Relaxed structures: In0.4375Ga0.5625As/In0.0625Al0.625Ga0.3125As0.8125Sb0.1875 on In0.25Al0.75As(001)

Each layer is strained to the substrate's lattice, and an alloy is one quasirandom cell.

Bulk In0.0625Al0.625Ga0.3125As0.8125Sb0.1875, strained in its (001) plane (10 Al, 13 As, 5 Ga, 1 In and 3 Sb atoms), relaxed in r2SCAN+rVV10:
32
Lattice="8.1614 0 0 0 8.1614 0 0 0 11.5623" pbc="T T T"
Al 0.096 0.002 0.639
Al 3.987 8.149 0.62
Ga 0.022 4.08 0.736
Al 4.065 4.096 0.716
As 2.061 4.1 2.137
As 6.106 4.109 2.134
As 2.067 8.143 2.124
Sb 6.099 8.149 2.124
Al 2.15 2.051 3.484
Al 5.999 2.14 3.592
Al 2.063 6.111 3.567
Al 6.111 6.042 3.673
Sb 0.027 1.991 4.985
As 0.039 6.168 4.974
As 4.039 2.078 5.064
As 4.053 6.084 5.055
Al 3.982 8.155 6.419
Ga 4.059 4.088 6.538
Ga 0.095 8.07 6.506
In 0.013 4.169 6.624
As 2.065 8.14 7.976
Sb 6.11 8.142 7.969
As 2.155 4.087 8.063
As 6.01 4.094 8.066
Al 2.057 2.039 9.393
Al 2.067 6.111 9.411
Ga 6.107 2.103 9.492
Ga 6.087 6.054 9.52
As 0.033 2.073 10.835
As 0.03 6.089 10.837
As 4.045 2.06 10.86
As 4.038 6.101 10.863

A superlattice of the two layers (17 Al, 43 As, 20 Ga, 11 In and 5 Sb atoms), relaxed in r2SCAN:
96
Lattice="8.1614 0 0 0 8.1614 0 0 0 35.0707" pbc="T T T"
Ga 4.069 4.106 0.708
Ga 4.097 8.132 0.715
In 0.005 4.175 0.838
In 8.129 8.052 0.792
As 2.176 4.18 2.237
As 2.147 8.057 2.214
As 5.981 4.096 2.259
As 6 8.148 2.294
In 2.085 2.04 3.709
Ga 6.054 2.061 3.667
Ga 2.12 6.115 3.697
Ga 6.042 6.103 3.683
As 8.155 6.042 4.986
As 8.037 2.13 5.103
As 4.19 2.033 5.248
As 4.088 6.123 5.168
Ga 8.116 4.124 6.536
Ga 4.109 4.106 6.577
Ga 4.123 8.131 6.589
In 8.121 8.129 6.567
As 2.038 4.081 7.892
As 2.147 0.007 7.99
As 6.105 4.183 8.011
As 6.015 8.062 8.11
Ga 6.063 6.1 9.549
In 2.116 2.071 9.562
In 6.064 2.065 9.561
In 2.105 6.097 9.553
As 8.055 6.124 10.928
As 0.007 2.037 11.052
As 4.197 6.102 11.157
As 4.095 2.054 11.284
Ga 4.138 4.117 12.631
In 8.108 4.12 12.568
Ga 4.126 8.122 12.618
In 8.127 8.121 12.584
As 2.118 4.198 13.992
As 2.129 8.049 14.038
As 6.044 0.003 14.167
As 6.049 4.082 14.175
In 2.07 2.072 15.479
Ga 2.066 6.092 15.505
Ga 6.088 2.042 15.576
Ga 6.103 6.125 15.559
As 0.024 6.114 16.927
As 4.061 6.098 16.938
As 8.099 2.057 17.001
As 4.143 2.071 17.058
Al 3.996 8.126 18.302
Al 0.088 8.152 18.339
Al 4.099 4.128 18.41
Ga 8.147 4.102 18.404
As 2.056 4.109 19.785
As 2.072 8.142 19.8
Sb 6.094 8.125 19.829
As 6.108 4.134 19.853
Al 2.15 2.06 21.149
Al 2.061 6.107 21.245
Al 5.992 2.137 21.271
Al 6.113 6.045 21.4
Sb 0.029 1.987 22.654
As 4.032 2.081 22.744
As 0.051 6.164 22.674
As 4.041 6.083 22.752
Al 3.979 8.159 24.108
Ga 4.054 4.085 24.234
Ga 0.104 8.073 24.19
In 0.015 4.153 24.313
As 2.065 8.144 25.664
Sb 6.115 8.145 25.652
As 2.151 4.087 25.761
As 6.012 4.091 25.758
Al 2.055 2.037 27.085
Al 2.063 6.116 27.103
Ga 6.109 2.101 27.189
Ga 6.09 6.056 27.209
As 0.04 2.07 28.533
As 4.041 2.051 28.545
As 0.034 6.088 28.54
As 4.036 6.106 28.55
Al 0.1 0.003 29.905
Al 4.055 4.091 29.95
Al 3.989 8.149 29.881
Ga 0.036 4.075 30.008
As 2.089 4.091 31.418
As 6.082 4.095 31.357
As 2.073 8.142 31.39
Sb 6.101 8.158 31.384
Al 2.175 2.032 32.773
Al 5.976 2.154 32.847
Al 2.078 6.119 32.842
Al 6.096 6.019 32.887
Sb 0.014 2.054 34.211
As 0.008 6.09 34.164
As 4.086 6.109 34.326
As 4.056 2.05 34.376
